Relaxed structures from a DFT study of these cases:
- an O vacancy with 2 N in place of 2 O beside it near the interface of amorphous HfO2 on amorphous In2O3
- an O vacancy near the interface of amorphous HfO2 on amorphous In2O3

They can include metastable forms and reference structures, such as a clean host or a free molecule. Learned potentials proposed many of the starting structures, and made any amorphous part.

A periodic cell (Hf40In52N2O155, charge +2, net moment 2 μB), relaxed in r2SCAN:
249
Lattice="11 0 0 0 11 0 0 0 26.2338" pbc="T T T"
O 10.88 9.496 0.012
Hf 7.72 8.142 0.218
Hf 5.611 5.457 0.324
O 9.527 7.158 0.276
O 5.83 9.462 0.274
O 10.977 4.579 0.424
In 1.816 5.685 0.541
O 3.912 6.421 0.513
In 9.828 0.235 0.633
O 1.061 0.832 0.574
O 7.722 0.886 0.749
O 2.713 3.675 0.995
O 2.783 9.67 1.12
In 5.72 0.332 1.399
In 0.757 2.905 1.409
In 4.295 8.27 1.376
O 3.776 1.267 1.599
O 6.526 7.164 1.64
O 8.664 9.351 1.672
O 9.904 1.987 1.899
In 10.731 8.316 1.884
In 7.915 2.838 2.029
O 5.579 4.588 2.105
O 1.521 7.228 2.063
In 2.12 0.144 2.452
O 6.088 2.004 2.659
In 4.185 3.058 2.699
O 0.996 4.74 2.911
O 0.202 10.171 3.068
O 8.199 4.653 3.151
O 1.363 1.938 3.299
In 7.497 9.166 3.341
O 5.622 10.154 3.26
O 4.279 7.455 3.373
In 6.402 5.971 3.454
In 10.132 5.338 3.587
O 10.027 7.456 3.744
In 2.361 6.41 3.767
In 10.294 1.415 3.925
O 8.251 1.924 4.074
O 3.495 4.493 4.175
O 7.146 7.569 4.519
O 2.684 10.53 4.509
In 6.336 0.923 4.567
O 4.329 1.976 4.669
In 1.572 3.582 4.655
O 10.418 3.418 4.795
In 4.234 9.024 4.815
In 0.783 9.54 5.016
O 7.88 10.386 4.977
In 8.209 3.624 5.338
O 2.236 8.011 5.263
O 6.341 5.018 5.404
O 1.284 5.564 5.574
O 10.731 0.438 5.703
O 9.187 5.482 5.654
In 8.944 7.511 5.662
In 4.763 3.687 5.833
In 3.192 0.845 6.133
O 6.68 2.403 6.204
O 5.111 10.705 6.21
O 1.851 2.545 6.452
O 10.376 8.861 6.494
O 4.6 7.907 6.607
In 9.012 10.535 6.666
In 10.735 4.865 6.92
In 2.581 6.7 6.985
In 5.981 6.332 7.1
O 7.562 7.85 7.215
O 4.138 5.172 7.263
O 9.702 3.027 7.441
In 0.341 1.546 7.53
O 4.212 2.321 7.532
O 1.893 10.876 7.627
In 5.994 1.283 7.812
In 5.735 9.287 7.852
O 7.428 10.728 8.085
O 1.475 4.957 8.156
O 10.026 6.385 8.241
O 10.146 0.043 8.435
In 2.909 3.589 8.529
O 7.274 5.065 8.548
O 1.683 7.628 8.616
In 0.39 9.235 8.585
O 4.719 10.896 9.045
In 8.245 7.082 9.088
O 5.863 7.582 9.092
In 8.69 3.429 9.23
O 1.466 2.152 9.386
In 2.665 0.335 9.602
O 6.64 2.326 9.553
In 0.571 6.018 9.682
O 9.553 8.76 9.742
In 5.976 4.317 9.983
In 8.655 10.766 9.991
O 10.246 4.409 10.142
O 4.015 4.327 10.17
O 1.395 9.924 10.433
O 9.258 1.829 10.631
O 6.738 10.005 10.815
In 5.586 0.783 10.855
In 0.273 2.861 11.09
In 5.775 8.115 11.139
O 3.614 1.183 11.302
N 7.742 7.07 11.258
O 7.442 4.367 11.448
N 3.769 7.319 11.401
O 1.591 4.629 11.494
O 0.481 7.091 11.459
In 9.686 8.206 11.832
In 2.007 8.552 11.858
In 3.502 5.287 12.021
O 9.046 10.246 12.05
In 8.233 2.633 12.406
O 6.709 1.218 12.502
O 0.921 1.632 12.747
O 10.111 3.753 12.9
In 3.023 2.222 13.027
In 0.257 5.491 12.979
O 4.486 3.707 13.059
In 7.846 5.713 13.054
O 5.856 8.765 13.176
O 0.24 9.017 13.28
In 7.232 10.314 13.271
O 9.555 6.826 13.474
O 3.158 8.995 13.539
In 10.408 10.923 13.452
O 9.246 1.602 13.996
O 3.934 6.06 14.118
O 7.282 3.688 14.2
O 1.58 3.974 14.193
O 6.494 6.192 14.535
O 3.667 1.011 14.568
Hf 0.123 2.658 14.602
Hf 4.617 8.076 14.709
O 8.847 9.428 14.653
Hf 5.354 4.349 14.84
O 0.778 6.447 14.784
In 2.286 10.413 14.782
O 0.536 0.551 15.131
O 6.922 0.397 15.153
Hf 10.482 8.062 15.166
Hf 7.961 2.245 15.62
Hf 2.426 5.543 15.551
O 9.701 3.655 15.666
O 1.242 8.858 15.716
O 6.278 8.522 15.817
O 3.588 3.872 15.898
O 3.919 9.758 16.035
Hf 4.942 0.627 16.191
O 5.914 2.643 16.2
O 9.164 6.537 16.218
O 3.399 7.198 16.317
Hf 7.147 6.892 16.51
Hf 8.1 10.101 16.51
O 9.164 0.868 16.577
O 0.917 2.466 16.575
O 5.726 5.368 16.707
O 10.054 9.352 16.906
Hf 9.39 4.759 17.3
Hf 0.12 0.793 17.41
O 1.766 5.072 17.383
Hf 2.309 8.537 17.39
O 8.047 3.241 17.484
O 6.273 10.764 17.489
O 3.675 1.183 17.607
Hf 2.578 3.132 17.661
O 7.842 8.388 17.777
O 1.532 10.421 17.878
Hf 6.258 4.004 18.024
O 0.687 7.496 18.096
O 7.658 5.635 18.261
O 4.412 3.46 18.541
O 10.621 4.475 18.776
O 8.507 10.398 18.806
O 1.512 1.696 18.932
Hf 9.966 8.635 18.85
O 10.099 1.577 19.037
Hf 6.588 9.694 19.134
O 3.204 9.068 19.181
Hf 2.944 0.168 19.381
Hf 1.222 5.846 19.371
O 5.848 7.853 19.355
O 2.143 3.908 19.636
O 3.155 6.305 19.557
O 9.057 7.221 19.906
O 4.979 10.731 19.916
Hf 0.247 2.948 20.138
O 6.139 4.481 20.086
Hf 7.151 6.42 20.236
O 10.519 9.935 20.262
Hf 8.956 0.613 20.431
Hf 4.105 3.676 20.526
Hf 4.04 7.695 20.509
O 7.216 1.808 20.592
O 0.497 7.457 20.611
O 3.682 1.713 20.774
O 7.209 10.245 21.055
O 0.299 4.928 21.173
O 1.947 10.759 21.201
O 9.593 2.497 21.345
O 8.447 5.139 21.282
Hf 5.64 0.785 21.546
O 5.486 6.677 21.503
Hf 0.864 9.111 21.739
Hf 7.465 3.497 21.836
Hf 9.911 6.54 21.84
O 1.103 2.476 21.985
O 3.209 4.728 21.975
O 7.811 7.59 22.004
O 2.789 8.079 22.036
O 5.384 2.857 22.151
O 9.331 0.132 22.38
O 10.023 8.532 22.639
O 4.265 10.934 22.731
Hf 2.48 1.07 22.822
Hf 8.061 9.563 22.888
Hf 1.331 4.45 23.015
O 6.469 4.797 23.187
O 0.676 6.473 23.182
Hf 10.239 1.789 23.293
Hf 6.483 6.817 23.386
O 6.793 0.335 23.514
O 8.22 2.793 23.526
Hf 4.451 4.4 23.613
O 6.168 8.847 23.635
O 0.82 0.598 23.817
O 3.003 2.825 23.81
O 1.168 9.043 23.823
O 9.243 6.279 23.898
O 10.772 3.659 24.005
O 4.562 6.44 23.955
Hf 2.631 7.314 24.001
O 2.504 5.228 24.509
Hf 5.031 10.307 24.536
Hf 10.481 7.875 24.686
O 8.59 9.014 24.802
O 3.142 0.432 24.867
O 3.534 8.91 24.925
O 9.362 1.128 25.029
Hf 7.433 1.772 25.1
In 9.407 4.739 25.322
O 6.903 6.56 25.412
O 4.995 3.869 25.5
O 5.49 1.119 25.591
O 1.284 7.367 25.602
Hf 1.787 10.093 25.56
In 3.55 2.242 25.876
O 7.824 3.619 26.199

A periodic cell (Hf40In52N2O155), relaxed in r2SCAN:
249
Lattice="11 0 0 0 11 0 0 0 26.2338" pbc="T T T"
O 10.922 9.531 0.038
Hf 5.436 5.586 0.214
Hf 7.726 8.242 0.22
O 5.88 9.548 0.222
O 9.531 7.221 0.294
O 10.958 4.619 0.436
In 9.834 0.261 0.604
O 1.104 0.872 0.555
O 3.812 6.604 0.61
O 7.742 0.923 0.721
In 1.742 5.779 0.758
O 2.714 3.75 0.986
O 2.847 9.719 1.151
In 5.746 0.419 1.357
In 0.772 2.93 1.372
In 4.418 8.403 1.544
O 3.794 1.342 1.574
O 8.697 9.428 1.673
O 6.517 7.437 1.775
O 9.928 2.011 1.853
In 7.955 2.905 1.991
O 5.555 4.743 2.015
In 10.689 8.411 1.951
O 1.472 7.365 2.217
In 2.163 0.198 2.463
O 6.107 2.112 2.609
In 4.203 3.169 2.645
O 1.025 4.836 2.876
O 8.218 4.731 3.078
O 0.223 10.245 3.107
O 5.625 10.175 3.134
O 1.381 1.996 3.271
In 7.461 9.11 3.306
In 6.454 5.999 3.439
O 4.277 7.536 3.499
In 10.14 5.372 3.587
O 9.914 7.476 3.733
In 10.305 1.422 3.872
In 2.385 6.511 3.875
O 8.274 1.988 4.027
O 3.505 4.581 4.152
In 6.354 0.953 4.48
O 2.715 10.541 4.471
O 4.293 2.063 4.565
In 1.592 3.643 4.626
O 7.104 7.591 4.611
O 10.445 3.447 4.71
O 7.943 10.426 4.839
In 4.298 9.068 4.967
In 0.852 9.614 5.071
In 8.267 3.604 5.402
O 6.391 5.02 5.373
O 2.283 8.07 5.424
O 1.296 5.599 5.597
O 10.743 0.477 5.664
O 9.228 5.478 5.679
In 8.94 7.508 5.693
In 4.803 3.706 5.778
In 3.21 0.905 6.045
O 5.136 10.814 6.023
O 6.677 2.4 6.135
O 1.836 2.598 6.44
O 10.406 8.861 6.463
In 9.038 10.539 6.571
O 4.698 7.981 6.747
In 10.769 4.872 6.977
In 6.029 6.3 7.1
In 2.641 6.714 7.091
O 4.161 5.162 7.215
O 7.647 7.778 7.333
O 4.237 2.309 7.441
O 9.693 3.001 7.367
In 0.342 1.519 7.499
O 1.902 10.873 7.489
In 5.976 1.169 7.673
O 7.474 10.706 7.918
O 1.53 4.995 8.178
O 10.171 6.457 8.246
In 5.931 9.141 8.151
In 2.886 3.523 8.425
O 7.338 4.875 8.441
O 10.174 10.991 8.382
In 0.343 9.121 8.584
O 1.798 7.634 8.774
O 4.677 10.807 8.875
O 5.845 7.212 9.092
In 8.662 3.251 9.222
In 8.343 6.876 9.164
O 1.476 2.096 9.342
O 6.643 2.125 9.448
In 2.659 0.262 9.476
In 5.97 4.152 9.833
In 0.608 5.963 9.774
O 9.633 8.726 9.773
In 8.692 10.646 9.944
O 10.266 4.308 9.966
O 4.015 4.09 10.099
O 6.733 9.743 10.245
O 1.426 9.879 10.409
O 9.318 1.68 10.616
In 5.635 0.496 10.733
In 0.27 2.85 11.057
In 5.974 7.835 11.113
O 3.671 0.93 11.202
N 7.913 6.965 11.236
O 7.466 4.035 11.269
O 1.546 4.621 11.439
O 0.542 7.12 11.53
In 2.326 8.344 11.471
N 4.042 7.131 11.765
In 3.529 5.11 11.91
In 9.613 8.128 11.906
O 8.914 10.208 12.107
O 6.681 0.966 12.412
In 8.182 2.409 12.372
O 0.981 1.589 12.671
O 10.101 3.672 12.818
In 7.898 5.497 12.797
O 5.695 8.991 12.847
In 3.143 1.937 12.911
O 4.475 3.499 12.974
In 0.257 5.464 13.034
In 10.543 10.99 13.208
O 2.906 8.96 13.449
O 9.528 6.621 13.515
O 10.845 8.993 13.5
In 7.202 10.19 13.471
O 9.253 1.513 13.984
Hf 4.447 7.737 14.02
O 7.258 3.579 14.12
O 3.808 5.73 14.085
O 6.334 6.15 14.065
O 1.471 3.999 14.21
O 3.728 0.873 14.558
Hf 0.09 2.641 14.604
Hf 5.303 4.271 14.742
In 2.261 10.332 14.819
O 0.724 6.429 14.883
O 8.325 8.883 14.96
O 0.555 0.56 15.068
O 6.96 0.38 15.22
Hf 10.401 7.97 15.241
O 5.682 8.42 15.395
Hf 7.952 2.257 15.621
Hf 2.372 5.498 15.567
O 9.665 3.632 15.671
O 1.131 8.899 15.822
O 3.579 3.813 15.911
Hf 7.048 7.168 15.983
O 3.284 7.238 16.074
O 5.896 2.649 16.174
O 9.099 6.508 16.229
Hf 4.898 0.634 16.278
O 5.93 5.426 16.463
O 3.626 10.008 16.47
O 9.225 0.873 16.592
O 0.939 2.477 16.568
Hf 8.116 10.142 16.638
O 9.923 9.176 17.003
Hf 9.311 4.818 17.31
Hf 2.413 8.559 17.323
Hf 0.14 0.828 17.428
O 7.998 3.242 17.474
O 1.84 5.084 17.453
O 7.268 8.44 17.517
O 6.294 10.889 17.554
O 3.691 1.296 17.72
Hf 2.598 3.131 17.679
Hf 6.258 4.133 17.944
O 0.779 7.451 18.137
O 1.295 10.31 18.132
O 7.669 5.608 18.358
O 4.406 3.658 18.514
O 10.621 4.504 18.754
O 8.516 10.249 18.843
O 1.486 1.693 18.938
O 10.07 1.572 19.028
Hf 10.276 8.683 18.984
Hf 6.534 9.678 19.137
O 3.197 9.002 19.246
Hf 2.909 0.134 19.387
Hf 1.264 5.845 19.366
O 5.829 7.875 19.55
O 2.131 3.884 19.666
O 3.214 6.222 19.678
O 9.077 7.345 19.839
O 4.946 10.742 19.911
Hf 0.224 2.976 20.11
O 6.15 4.507 20.101
Hf 7.18 6.441 20.216
Hf 8.94 0.595 20.429
O 10.537 10.038 20.434
Hf 4.111 3.743 20.504
O 7.215 1.823 20.592
O 0.509 7.576 20.634
Hf 4.039 7.661 20.616
O 3.692 1.752 20.755
O 7.183 10.27 21.055
O 0.304 5.002 21.165
O 2.011 10.761 21.23
O 9.588 2.525 21.315
O 8.466 5.2 21.314
Hf 5.62 0.823 21.507
O 5.502 6.624 21.635
Hf 7.469 3.528 21.804
Hf 9.908 6.623 21.85
Hf 0.903 9.172 21.858
O 1.093 2.523 21.979
O 3.214 4.749 21.988
O 7.849 7.642 21.992
O 5.389 2.9 22.141
O 2.796 8.051 22.155
O 9.267 0.198 22.395
O 10.039 8.591 22.702
O 4.283 10.969 22.729
Hf 2.502 1.119 22.809
Hf 8.046 9.602 22.895
Hf 1.324 4.505 23.006
O 0.595 6.494 23.242
Hf 10.25 1.824 23.254
O 6.526 4.774 23.259
Hf 6.612 6.787 23.426
O 6.799 0.327 23.527
O 8.232 2.78 23.476
Hf 4.474 4.423 23.591
O 0.819 0.574 23.716
O 6.196 8.824 23.663
O 3.018 2.852 23.815
O 9.126 6.345 23.905
O 1.196 9.028 23.92
O 10.766 3.696 23.998
Hf 2.674 7.318 24.125
O 4.68 6.41 24.181
O 2.532 5.257 24.463
Hf 5.064 10.331 24.53
Hf 10.485 7.909 24.736
O 8.614 9.093 24.828
O 3.143 0.46 24.853
O 9.403 1.163 25.009
O 3.57 8.945 24.954
Hf 7.462 1.795 25.071
In 9.408 4.78 25.306
O 4.963 3.906 25.507
O 6.926 6.603 25.526
O 5.497 1.181 25.554
Hf 1.843 10.117 25.614
O 1.277 7.341 25.666
In 3.545 2.279 25.863
O 7.886 3.598 26.15

A periodic cell (Hf40In52N2O155), relaxed in r2SCAN:
249
Lattice="11 0 0 0 11 0 0 0 26.2338" pbc="T T T"
O 10.83 9.493 0.029
Hf 5.431 5.553 0.179
Hf 7.675 8.112 0.243
O 9.485 7.156 0.295
O 5.782 9.508 0.276
O 10.913 4.499 0.35
O 3.719 6.472 0.414
In 1.7 5.628 0.546
O 0.958 0.882 0.603
In 9.774 0.222 0.687
O 7.68 0.844 0.786
O 2.602 3.658 1.062
O 2.665 9.737 1.099
In 4.174 8.322 1.24
In 5.675 0.357 1.456
In 0.61 2.904 1.49
O 6.296 7.157 1.464
O 3.721 1.304 1.665
O 8.632 9.274 1.748
In 10.691 8.299 1.946
In 7.842 2.881 2.022
O 5.393 4.626 1.957
O 1.433 7.166 2.03
O 9.778 1.922 2.054
In 2.031 0.199 2.462
O 8.204 4.874 2.561
O 6.028 2.067 2.692
In 4.115 3.156 2.749
O 0.748 4.694 2.922
O 0.25 10.085 3.108
In 6.462 5.922 3.209
O 4.099 7.686 3.23
O 1.181 1.927 3.399
O 5.697 10.309 3.366
In 7.604 9.312 3.526
In 9.89 5.323 3.612
In 2.319 6.569 3.766
O 10.18 7.421 3.9
In 10.084 1.518 4.136
O 8.118 2.291 4.229
O 3.283 4.702 4.254
O 7 7.582 4.286
In 1.465 3.652 4.613
O 2.726 10.676 4.551
In 6.284 1.14 4.666
O 4.183 2.278 4.739
In 4.304 9.163 4.708
O 10.322 3.558 5.03
O 7.997 10.676 4.979
O 6.16 5.057 5.12
In 0.917 9.692 5.071
O 2.368 8.042 5.352
O 8.681 5.613 5.5
O 0.993 5.715 5.734
O 10.592 0.397 5.793
In 8.227 3.635 5.873
In 4.653 3.947 6.012
In 10.044 7.092 6.057
O 5.058 0.07 6.241
In 3.113 1.085 6.198
In 6.745 6.776 6.206
O 6.479 2.633 6.351
O 5.133 8.202 6.357
O 1.493 2.614 6.464
O 10.822 8.917 6.647
In 8.94 10.148 6.768
In 2.514 6.634 7.001
O 8.258 8.062 7.041
In 0.055 4.341 7.171
O 4.321 5.63 7.261
In 0.152 1.387 7.645
O 1.87 10.935 7.648
O 3.984 2.537 7.667
O 9.481 2.988 7.674
In 5.638 9.546 7.834
In 5.855 1.478 7.925
O 10.129 6.096 7.915
O 7.356 10.801 8.021
O 1.715 4.914 8.375
O 7.26 5.348 8.435
O 10.029 10.848 8.596
O 1.897 7.652 8.667
In 0.614 9.307 8.655
In 8.378 7.127 9.041
O 6.204 7.896 8.959
O 4.671 0.007 9.07
In 5.262 5.973 9.133
In 2.906 3.488 9.328
O 1.28 2.039 9.425
In 2.688 0.372 9.637
O 6.927 2.067 9.601
In 8.376 3.793 9.565
In 0.503 6.229 9.602
O 10.243 8.094 9.718
In 8.397 0.277 9.977
O 4.648 4.253 10.102
O 10.319 4.578 10.16
O 1.669 9.819 10.498
O 9.298 2.054 10.755
N 4.305 7.038 10.929
O 6.642 10.335 10.899
In 5.571 1.182 11.006
O 3.578 1.545 11.136
In 0.216 2.913 11.121
In 6.046 8.321 11.139
N 7.961 7.397 11.167
O 2.151 4.01 11.462
O 7.54 4.396 11.475
In 2.588 8.213 11.456
O 0.996 6.825 11.581
In 9.844 8.29 11.785
O 9.126 10.348 11.843
In 3.959 5.197 11.928
O 6.766 1.349 12.637
In 8.261 2.8 12.559
O 0.882 1.58 12.755
In 7.832 6.01 12.757
O 10.263 3.767 12.95
In 2.913 2.424 12.989
O 4.643 3.616 13.121
In 0.356 5.506 13.067
O 5.894 8.863 13.207
In 7.307 10.399 13.195
O 0.188 9.054 13.311
In 10.439 10.987 13.327
O 9.673 6.825 13.419
O 3.178 8.849 13.363
O 9.272 1.606 14.039
O 4.004 6.029 14.1
O 1.618 3.973 14.203
O 3.6 1.012 14.436
O 7.32 3.609 14.36
O 6.608 6.146 14.457
In 2.267 10.336 14.522
Hf 0.143 2.615 14.622
Hf 4.65 8.069 14.64
O 8.786 9.421 14.6
Hf 5.454 4.306 14.834
O 0.809 6.426 14.907
O 0.541 0.513 15.126
Hf 10.5 8.073 15.093
O 6.904 0.373 15.168
Hf 2.509 5.525 15.55
Hf 7.958 2.176 15.687
O 9.738 3.585 15.725
O 1.261 8.89 15.672
O 6.29 8.466 15.812
O 3.622 3.827 15.909
O 3.919 9.748 15.851
Hf 4.893 0.596 16.095
O 9.181 6.491 16.212
O 5.912 2.591 16.274
O 3.428 7.204 16.303
Hf 7.174 6.834 16.448
Hf 8.057 10.029 16.458
O 9.165 0.775 16.601
O 0.952 2.435 16.574
O 5.746 5.346 16.686
O 10.023 9.271 16.858
Hf 9.394 4.733 17.295
Hf 2.28 8.514 17.339
Hf 0.135 0.745 17.358
O 1.84 5.053 17.399
O 6.199 10.686 17.448
O 8.059 3.203 17.537
O 3.649 1.104 17.566
Hf 2.603 3.098 17.635
O 7.825 8.334 17.778
O 1.48 10.357 17.924
Hf 6.256 3.965 18.01
O 0.699 7.467 18.099
O 7.647 5.605 18.258
O 4.423 3.385 18.554
O 10.649 4.437 18.755
Hf 9.928 8.597 18.808
O 8.475 10.35 18.798
O 1.521 1.656 18.923
O 10.111 1.51 19.027
O 3.211 9.01 19.149
Hf 6.556 9.664 19.101
Hf 2.925 0.123 19.361
Hf 1.24 5.807 19.36
O 5.839 7.824 19.399
O 2.141 3.86 19.638
O 3.176 6.232 19.614
O 9.075 7.158 19.893
O 4.952 10.697 19.916
Hf 0.244 2.897 20.112
O 6.133 4.447 20.087
Hf 7.144 6.384 20.216
O 10.476 9.867 20.265
Hf 8.946 0.563 20.413
Hf 4.085 3.64 20.517
Hf 4.029 7.663 20.531
O 7.192 1.76 20.583
O 0.521 7.407 20.626
O 3.653 1.673 20.783
O 7.174 10.21 21.05
O 0.286 4.885 21.159
O 1.926 10.703 21.199
O 9.574 2.454 21.32
O 8.43 5.108 21.295
Hf 5.615 0.74 21.538
O 5.464 6.618 21.531
Hf 0.844 9.06 21.741
Hf 7.448 3.451 21.814
Hf 9.911 6.501 21.827
O 1.071 2.422 21.978
O 3.188 4.684 21.98
O 7.793 7.573 21.979
O 5.362 2.816 22.143
O 2.796 8.028 22.085
O 9.301 0.092 22.375
O 10 8.499 22.644
O 4.233 10.906 22.742
Hf 2.458 1.04 22.816
Hf 8.019 9.527 22.879
Hf 1.299 4.412 23.003
O 6.464 4.736 23.192
O 0.647 6.432 23.176
Hf 10.201 1.749 23.287
Hf 6.506 6.764 23.377
O 6.749 0.271 23.521
O 8.181 2.688 23.487
Hf 4.436 4.335 23.59
O 6.119 8.789 23.644
O 0.8 0.561 23.837
O 2.963 2.786 23.81
O 1.142 9.001 23.837
O 9.2 6.26 23.884
O 10.704 3.636 23.955
O 4.6 6.354 24.08
Hf 2.605 7.267 24.056
O 2.468 5.186 24.49
Hf 5.007 10.291 24.554
Hf 10.428 7.853 24.696
O 8.526 8.978 24.807
O 3.117 0.429 24.888
O 9.344 1.072 25.043
O 3.489 8.891 24.976
Hf 7.411 1.711 25.107
In 9.322 4.709 25.295
O 6.947 6.498 25.386
O 4.911 3.832 25.491
Hf 1.705 10.127 25.533
O 5.458 1.107 25.616
O 1.199 7.301 25.592
In 3.49 2.241 25.919
O 7.814 3.502 26.126

A periodic cell (Hf40In52N2O155), relaxed in r2SCAN:
249
Lattice="11 0 0 0 11 0 0 0 26.2338" pbc="T T T"
O 10.898 9.523 0.025
Hf 7.716 8.217 0.21
O 5.877 9.526 0.216
Hf 5.504 5.57 0.308
O 9.53 7.187 0.262
O 0.011 4.62 0.402
In 9.857 0.272 0.626
O 1.084 0.861 0.577
In 1.794 5.774 0.645
O 3.86 6.576 0.603
O 7.749 0.909 0.744
O 2.725 3.736 1.001
O 2.837 9.697 1.136
In 5.742 0.396 1.366
In 0.771 2.951 1.419
O 3.784 1.316 1.586
In 4.41 8.388 1.564
O 6.488 7.327 1.715
O 8.674 9.365 1.683
O 9.916 2.026 1.884
In 10.687 8.36 1.934
In 7.938 2.909 2.027
O 5.567 4.685 2.079
O 1.475 7.298 2.161
In 2.138 0.171 2.461
O 6.096 2.074 2.626
In 4.183 3.134 2.674
O 0.995 4.78 2.896
O 8.25 4.784 2.971
O 5.611 10.135 3.12
O 0.197 10.209 3.074
O 1.367 1.968 3.296
In 7.463 9.124 3.334
In 6.496 5.962 3.465
O 4.264 7.53 3.517
In 10.133 5.357 3.626
In 2.365 6.476 3.846
O 9.985 7.48 3.791
In 10.279 1.44 3.905
O 8.244 2.03 4.069
O 3.49 4.56 4.171
In 6.308 0.951 4.506
O 2.658 10.524 4.491
O 4.273 2.043 4.592
In 1.581 3.623 4.648
O 7.131 7.574 4.593
O 10.437 3.429 4.779
O 7.886 10.456 4.865
In 4.244 9.042 5.009
In 0.779 9.562 5.037
O 6.39 4.98 5.397
O 2.251 8.047 5.388
In 8.258 3.548 5.538
O 1.267 5.589 5.59
O 10.684 0.445 5.672
O 9.189 5.448 5.668
In 8.932 7.476 5.747
In 4.782 3.685 5.809
O 5.073 10.791 6.042
In 3.152 0.88 6.07
O 6.643 2.344 6.195
O 1.8 2.574 6.456
O 10.357 8.87 6.48
In 8.962 10.514 6.608
O 4.645 7.956 6.821
In 10.742 4.859 6.972
In 6.011 6.277 7.132
In 2.61 6.706 7.069
O 4.14 5.148 7.231
O 7.594 7.769 7.332
O 9.634 2.998 7.387
In 0.292 1.51 7.501
O 4.19 2.286 7.465
O 1.836 10.877 7.553
In 5.906 1.117 7.718
O 7.392 10.633 7.999
O 1.504 4.983 8.167
O 10.05 6.407 8.236
In 5.847 9.077 8.29
O 10.081 0.023 8.394
O 7.297 4.818 8.43
In 2.858 3.517 8.461
O 1.661 7.649 8.648
In 0.304 9.191 8.592
O 4.592 10.784 8.939
In 8.254 6.871 9.227
O 5.96 7.143 9.183
In 8.64 3.281 9.262
O 1.411 2.113 9.35
O 6.579 2.072 9.499
In 2.582 0.288 9.554
In 0.582 6.021 9.708
O 9.549 8.729 9.745
In 5.942 4.128 9.849
O 10.263 4.34 9.968
In 8.593 10.648 9.952
O 3.994 4.049 10.136
O 6.607 9.711 10.402
O 1.34 9.904 10.449
O 9.281 1.697 10.636
In 5.519 0.52 10.774
In 0.234 2.896 11.056
O 7.48 4.046 11.244
O 3.581 1.053 11.277
N 3.846 7.232 11.277
In 5.891 7.797 11.304
N 7.887 6.955 11.362
O 1.582 4.603 11.451
O 0.501 7.11 11.469
In 2.19 8.451 11.701
In 3.543 5.298 11.831
In 9.625 8.162 11.866
O 8.92 10.221 12.079
In 8.086 2.379 12.342
O 6.624 0.91 12.428
O 0.902 1.704 12.696
In 3.065 2.21 12.942
O 9.996 3.887 12.852
In 8.135 5.434 12.875
O 4.424 3.772 13.026
In 0.36 5.511 12.995
In 10.508 0.027 13.2
O 5.792 8.794 13.219
O 0.111 9.066 13.304
O 3.046 9.081 13.513
In 7.261 10.184 13.459
O 9.678 6.774 13.559
O 9.255 1.591 13.938
O 7.176 3.45 14.043
O 1.536 4.004 14.214
O 4.138 6.088 14.276
O 6.915 5.943 14.532
O 3.649 1.067 14.559
Hf 0.084 2.694 14.607
O 0.958 6.543 14.727
Hf 4.478 8.145 14.698
Hf 5.406 4.388 14.781
In 2.223 10.469 14.773
O 8.716 9.239 14.856
O 0.492 0.599 15.056
Hf 10.509 8.033 15.09
O 6.935 0.434 15.192
Hf 7.942 2.3 15.601
O 9.646 3.717 15.624
Hf 2.505 5.563 15.567
O 6.103 8.383 15.846
O 1.189 8.919 15.759
O 3.602 3.863 15.895
O 3.861 9.833 16.033
Hf 4.917 0.673 16.178
O 5.921 2.69 16.22
O 9.344 6.6 16.323
Hf 7.215 6.895 16.373
O 3.335 7.263 16.355
O 9.163 0.985 16.573
O 0.879 2.484 16.566
O 5.73 5.432 16.65
Hf 8.146 10.205 16.588
O 10.151 9.694 17.07
Hf 9.407 4.8 17.307
Hf 0.093 0.763 17.406
O 1.774 5.106 17.386
Hf 2.281 8.597 17.409
O 8.032 3.301 17.475
O 6.225 10.737 17.462
O 3.7 1.245 17.622
Hf 2.566 3.152 17.638
O 7.91 8.44 17.732
O 1.623 10.5 17.87
Hf 6.237 4.075 17.977
O 7.657 5.693 18.218
O 0.677 7.555 18.158
O 4.392 3.541 18.535
O 10.628 4.496 18.794
Hf 9.95 8.668 18.832
O 8.421 10.479 18.841
O 1.516 1.727 18.936
O 10.111 1.572 19.049
Hf 6.549 9.725 19.134
O 3.208 9.081 19.228
Hf 2.948 0.207 19.386
Hf 1.225 5.872 19.391
O 5.859 7.877 19.392
O 2.134 3.935 19.644
O 3.169 6.295 19.607
O 9.082 7.215 19.907
O 4.979 10.798 19.906
Hf 0.257 2.965 20.135
O 6.151 4.521 20.067
Hf 7.166 6.444 20.213
O 10.499 9.934 20.262
Hf 8.938 0.654 20.441
Hf 4.097 3.731 20.516
Hf 4.049 7.698 20.544
O 7.212 1.843 20.602
O 0.534 7.462 20.677
O 3.677 1.764 20.782
O 7.174 10.275 21.074
O 0.304 4.957 21.193
O 1.944 10.789 21.207
O 9.594 2.533 21.336
O 8.439 5.174 21.305
O 5.508 6.681 21.545
Hf 5.635 0.826 21.55
Hf 7.461 3.528 21.837
Hf 0.869 9.138 21.754
Hf 9.909 6.574 21.85
O 1.102 2.51 21.998
O 3.21 4.763 21.992
O 7.823 7.638 21.988
O 5.384 2.905 22.149
O 2.804 8.083 22.074
O 9.332 0.161 22.376
O 10.031 8.566 22.653
O 4.266 10.961 22.727
Hf 2.482 1.099 22.83
Hf 8.056 9.595 22.882
Hf 1.326 4.486 23.037
O 6.49 4.803 23.231
Hf 10.246 1.822 23.284
O 0.625 6.483 23.255
Hf 6.557 6.817 23.406
O 6.794 0.347 23.514
O 8.221 2.781 23.497
Hf 4.459 4.432 23.62
O 6.186 8.848 23.646
O 0.821 0.623 23.804
O 3.007 2.854 23.825
O 1.179 9.061 23.838
O 9.159 6.332 23.896
O 10.752 3.696 24.006
O 4.621 6.455 24.047
Hf 2.657 7.339 24.041
O 2.523 5.267 24.508
Hf 5.053 10.33 24.537
Hf 10.489 7.912 24.701
O 8.605 9.065 24.808
O 3.148 0.453 24.874
O 3.554 8.948 24.906
O 9.385 1.145 25.018
Hf 7.46 1.8 25.103
In 9.412 4.811 25.344
O 4.969 3.935 25.529
O 6.904 6.598 25.477
O 5.5 1.18 25.569
O 1.307 7.42 25.634
Hf 1.823 10.092 25.592
In 3.545 2.275 25.88
O 7.88 3.606 26.167
